Relaxed structures from a DFT study of one W atom on free-standing monolayer h-BN with a single B vacancy, at 4% biaxial tension

They can include metastable forms and reference structures, such as a clean host or a free molecule. Learned potentials proposed many of the starting structures, and made any amorphous part.

A slab (B35N36W, net moment 1 μB), relaxed in r2SCAN+rVV10:
72
Lattice="15.5963 0 0 -7.7981 13.5068 0 0 0 14" pbc="T T F"
B 7.797 0.002 6.447
N -2.607 6.021 6.444
N -0.001 6.028 6.442
N 2.604 6.021 6.444
B -1.304 6.765 6.441
B 1.301 6.765 6.441
B 3.899 6.753 6.447
B 11.694 6.753 6.447
N -3.888 8.24 6.443
N 3.885 8.24 6.444
N -1.297 8.256 6.439
N 1.295 8.257 6.439
B -2.592 8.997 6.44
B -0.001 9.005 6.439
B 2.589 8.997 6.441
N -2.579 10.493 6.441
N -0.001 10.501 6.439
N 2.577 10.493 6.442
B -1.29 11.252 6.44
B 1.287 11.252 6.441
N -1.282 12.753 6.444
N 1.28 12.753 6.444
B 5.236 0 6.452
B 10.358 0 6.453
N 2.61 1.508 6.55
N 5.21 1.504 6.469
N 7.797 1.503 6.454
N 10.384 1.504 6.469
B 3.909 2.258 6.494
B 6.502 2.255 6.46
B 9.092 2.255 6.461
B 11.685 2.258 6.495
N -1.324 3.819 6.46
N 1.321 3.819 6.459
N 3.906 3.761 6.469
N 6.5 3.754 6.462
N 9.093 3.754 6.462
N 11.687 3.761 6.469
B -2.619 4.536 6.453
B -0.001 4.544 6.455
B 2.617 4.536 6.453
B 5.203 4.505 6.461
B 7.797 4.503 6.461
B 10.39 4.505 6.461
N 5.199 6.002 6.454
N 7.797 5.999 6.462
N 10.394 6.002 6.454
B 6.498 6.747 6.46
B 9.095 6.747 6.46
N 6.493 8.242 6.468
N 9.1 8.242 6.468
B -5.181 8.972 6.452
B 5.178 8.972 6.452
B 7.797 8.992 6.493
N -5.154 10.452 6.458
N 5.151 10.452 6.459
N 7.797 10.491 6.549
B -3.864 11.235 6.453
B 3.862 11.235 6.454
N -3.831 12.743 6.458
N 3.828 12.743 6.459
N 12.983 1.508 6.551
B -1.326 2.345 6.554
B 1.324 2.345 6.553
B -6.431 11.187 6.552
B 6.428 11.187 6.553
B -5.106 13.482 6.552
B 5.103 13.482 6.554
N -0.001 1.741 6.702
N -6.292 12.637 6.699
N 6.289 12.637 6.701
W -0.001 0 7.561
